Relaxed structures: Im-3m Mo(100) on I41/amd HfSiO4(110)

8 cells of Mo(100) on 3 of HfSiO4(110), with [011] along [1-10]; the film is strained by +4.1% and +0.4% in the plane and −1.3% along its normal. The learned potential PET-MAD placed the film on the substrate, for up to three pairs of terminations. DFT then relaxed up to 6 Å on each side of the interface, with the rest of the substrate held and the rest of the film rigid, and the same atoms of each slab alone.

The interface (Hf24Mo64O96Si24), relaxed in r2SCAN+rVV10:
208
Lattice="-7.7998 5.0152 0 -0.9373 -10.0304 0 0 0 44.8" pbc="T T F"
O -2.282 -8.952 7.191
O -1.862 -6.105 7.176
O -4.569 -3.937 7.191
O -4.15 -1.09 7.176
O -6.857 1.078 7.191
O -6.438 3.926 7.176
Si -2.08 -7.524 7.973
Si -4.368 -2.509 7.973
Si -6.655 2.507 7.973
Hf -5.983 -5.017 8.234
Hf -0.47 -5.017 8.234
Hf -2.758 -0.002 8.234
O -3.43 -7.818 8.925
O -0.745 -7.216 8.943
O -5.717 -2.802 8.925
O -3.033 -2.201 8.943
O -8.005 2.213 8.925
O -5.32 2.815 8.943
O -4.552 -5.437 9.63
O -7.42 -4.588 9.619
O -1.907 -4.588 9.619
O -6.839 -0.422 9.63
O -1.327 -0.422 9.63
O -4.195 0.427 9.619
Hf -7.125 -2.506 10.441
Hf -1.613 -2.506 10.441
Hf -3.9 2.509 10.441
Si -3.226 -5.014 10.474
Si -5.513 0.001 10.474
Si -0.001 0.001 10.474
O -1.069 -8.669 11.33
O -3.089 -6.378 11.325
O -3.356 -3.654 11.33
O -5.377 -1.362 11.325
O -5.644 1.361 11.33
O -7.664 3.653 11.325
O -5.844 -6.38 11.921
O -6.117 -3.652 11.918
O -0.605 -3.652 11.918
O -8.132 -1.365 11.921
O -2.619 -1.365 11.921
O -2.892 1.363 11.918
Hf -2.081 -7.523 12.783
Si -5.981 -5.015 12.783
Si -0.469 -5.015 12.783
Hf -4.369 -2.508 12.783
Si -2.756 0 12.783
Hf -6.656 2.508 12.783
O -7.285 -5.457 13.641
O -1.773 -5.457 13.641
O -4.677 -4.574 13.641
O -4.06 -0.442 13.641
O -6.964 0.442 13.641
O -1.452 0.442 13.641
O -3.533 -7.081 14.244
O -8.429 -2.949 14.244
O -2.916 -2.949 14.244
O -5.821 -2.066 14.244
O -0.308 -2.066 14.244
O -5.204 2.066 14.244
Hf -3.225 -5.015 15.102
Si -7.125 -2.508 15.102
Si -1.612 -2.508 15.102
Hf -5.512 0 15.102
Hf 0 0 15.102
Si -3.9 2.508 15.102
O -4.976 -6.153 15.96
O -6.985 -3.877 15.96
O -1.473 -3.877 15.96
O -7.264 -1.138 15.96
O -1.752 -1.138 15.96
O -3.761 1.138 15.96
O -1.942 -8.893 16.562
O -2.22 -6.153 16.562
O -4.229 -3.877 16.562
O -4.508 -1.138 16.562
O -6.517 1.138 16.562
O -6.795 3.877 16.562
Si -2.081 -7.523 17.42
Hf -5.981 -5.015 17.42
Hf -0.469 -5.015 17.42
Si -4.369 -2.508 17.42
Hf -2.756 0 17.42
Si -6.656 2.508 17.42
O -3.385 -7.965 18.278
O -0.777 -7.081 18.278
O -5.673 -2.949 18.278
O -3.064 -2.066 18.278
O -7.96 2.066 18.278
O -5.352 2.949 18.278
O -4.529 -5.457 18.88
O -7.433 -4.574 18.88
O -1.921 -4.574 18.88
O -6.816 -0.442 18.88
O -1.304 -0.442 18.88
O -4.208 0.442 18.88
Si -3.225 -5.015 19.738
Hf -7.125 -2.508 19.738
Hf -1.612 -2.508 19.738
Si -5.512 0 19.738
Si 0 0 19.738
Hf -3.9 2.508 19.738
O -1.073 -8.66 20.59
O -3.073 -6.382 20.596
O -3.382 -3.65 20.594
O -5.378 -1.374 20.588
O -5.657 1.363 20.602
O -7.654 3.653 20.605
O -5.837 -6.383 21.218
O -6.147 -3.656 21.234
O -0.622 -3.648 21.216
O -8.115 -1.36 21.226
O -2.602 -1.37 21.183
O -2.904 1.362 21.189
Si -2.754 -0.007 22.04
Hf -2.054 -7.525 22.059
Si -5.986 -5.026 22.095
Si -0.475 -5.008 22.086
Hf -4.4 -2.517 22.061
Hf -6.656 2.505 22.066
O -4.054 -0.485 22.885
O -1.459 0.457 22.902
O -7.268 -5.495 22.969
O -1.759 -5.468 22.963
O -4.699 -4.569 22.964
O -6.987 0.472 22.951
O -3.502 -7.091 23.467
O -2.943 -2.966 23.458
O -5.207 2.051 23.539
O -8.423 -2.964 23.575
O -0.294 -2.088 23.558
O -5.836 -2.038 23.584
Si -1.674 -2.471 24.332
Hf -5.483 0.013 24.328
Si -3.833 2.42 24.342
Hf -3.229 -5.046 24.393
Hf -0.032 -0.02 24.352
Si -7.142 -2.479 24.475
O -1.835 -1.08 25.142
O -3.659 1.003 25.091
O -4.917 -6.208 25.171
O -1.614 -3.847 25.234
O -6.907 -3.86 25.312
O -7.338 -1.087 25.313
Mo -2.765 0.042 26.912
Mo -1.226 -6.31 26.998
Mo -4.255 -6.563 27.099
Mo -8.228 -4.23 27.059
Mo -5.442 -3.628 27.052
Mo -1.974 -2.996 27.125
Mo -6.094 -0.553 27.068
Mo -6.62 2.618 27.104
Mo -2.482 -8.073 28.403
Mo -3.975 -1.737 28.397
Mo -4.709 1.38 28.415
Mo -6.344 -5.558 28.496
Mo -3.192 -4.808 28.455
Mo -7.122 -2.398 28.549
Mo -0.755 -1.133 28.457
Mo -7.862 0.807 28.472
Mo -1.266 -6.134 30.049
Mo -2.753 0.12 30.011
Mo -4.422 -6.791 30.066
Mo -8.324 -4.275 30.08
Mo -5.154 -3.628 30.072
Mo -1.998 -2.977 30.092
Mo -5.888 -0.492 30.075
Mo -6.635 2.632 30.091
Mo -2.474 -8.026 31.545
Mo -3.947 -1.744 31.545
Mo -4.683 1.379 31.547
Mo -6.354 -5.511 31.574
Mo -3.207 -4.889 31.553
Mo -7.11 -2.39 31.594
Mo -0.793 -1.132 31.559
Mo -7.856 0.747 31.56
Mo -4.42 -6.77 33.151
Mo -1.26 -6.144 33.151
Mo -8.319 -4.263 33.151
Mo -5.16 -3.636 33.151
Mo -2.001 -3.009 33.151
Mo -5.901 -0.501 33.151
Mo -2.741 0.126 33.151
Mo -6.641 2.633 33.151
Mo -2.467 -8.021 34.658
Mo -6.367 -5.514 34.658
Mo -3.208 -4.887 34.658
Mo -7.108 -2.379 34.658
Mo -3.949 -1.752 34.658
Mo -0.79 -1.125 34.658
Mo -7.849 0.755 34.658
Mo -4.689 1.382 34.658
Mo -4.417 -6.768 36.3
Mo -1.257 -6.141 36.3
Mo -8.317 -4.261 36.3
Mo -5.157 -3.634 36.3
Mo -1.998 -3.007 36.3
Mo -5.898 -0.499 36.3
Mo -2.739 0.128 36.3
Mo -6.639 2.635 36.3
Mo -2.461 -8.02 37.599
Mo -6.361 -5.512 37.599
Mo -3.202 -4.886 37.599
Mo -7.102 -2.378 37.599
Mo -3.943 -1.751 37.599
Mo -0.783 -1.124 37.599
Mo -7.843 0.757 37.599
Mo -4.683 1.383 37.599

The strained slab of Im-3m Mo(100) alone (Mo64), relaxed in r2SCAN+rVV10:
64
Lattice="-7.7998 5.0152 0 -0.9373 -10.0304 0 0 0 24" pbc="T T F"
Mo -4.44 -6.802 6.772
Mo -1.281 -6.175 6.772
Mo -8.34 -4.294 6.772
Mo -5.181 -3.667 6.772
Mo -2.021 -3.04 6.772
Mo -5.921 -0.533 6.772
Mo -2.762 0.094 6.772
Mo -6.662 2.602 6.772
Mo -2.494 -8.055 8.079
Mo -6.394 -5.547 8.079
Mo -3.235 -4.92 8.079
Mo -7.135 -2.413 8.079
Mo -3.975 -1.786 8.079
Mo -0.816 -1.159 8.079
Mo -7.875 0.722 8.079
Mo -4.716 1.349 8.079
Mo -4.445 -6.801 9.717
Mo -1.285 -6.174 9.717
Mo -8.345 -4.294 9.717
Mo -5.185 -3.667 9.717
Mo -2.026 -3.04 9.717
Mo -5.926 -0.532 9.717
Mo -2.767 0.095 9.717
Mo -6.667 2.602 9.717
Mo -2.495 -8.056 11.193
Mo -6.395 -5.548 11.193
Mo -3.236 -4.921 11.193
Mo -7.136 -2.414 11.193
Mo -3.977 -1.787 11.193
Mo -0.817 -1.16 11.193
Mo -7.876 0.721 11.193
Mo -4.717 1.348 11.193
Mo -4.446 -6.802 12.79
Mo -1.287 -6.175 12.79
Mo -8.346 -4.295 12.79
Mo -5.186 -3.668 12.79
Mo -2.027 -3.041 12.79
Mo -5.927 -0.533 12.79
Mo -2.768 0.094 12.79
Mo -6.668 2.601 12.79
Mo -2.494 -8.053 14.297
Mo -6.394 -5.546 14.297
Mo -3.234 -4.919 14.297
Mo -7.134 -2.411 14.297
Mo -3.975 -1.784 14.297
Mo -0.816 -1.157 14.297
Mo -7.875 0.723 14.297
Mo -4.716 1.35 14.297
Mo -4.443 -6.8 15.938
Mo -1.284 -6.173 15.938
Mo -8.343 -4.293 15.938
Mo -5.184 -3.666 15.938
Mo -2.025 -3.039 15.938
Mo -5.924 -0.531 15.938
Mo -2.765 0.096 15.938
Mo -6.665 2.603 15.938
Mo -2.488 -8.052 17.238
Mo -6.388 -5.544 17.238
Mo -3.228 -4.917 17.238
Mo -7.128 -2.41 17.238
Mo -3.969 -1.783 17.238
Mo -0.81 -1.156 17.238
Mo -7.869 0.725 17.238
Mo -4.71 1.352 17.238
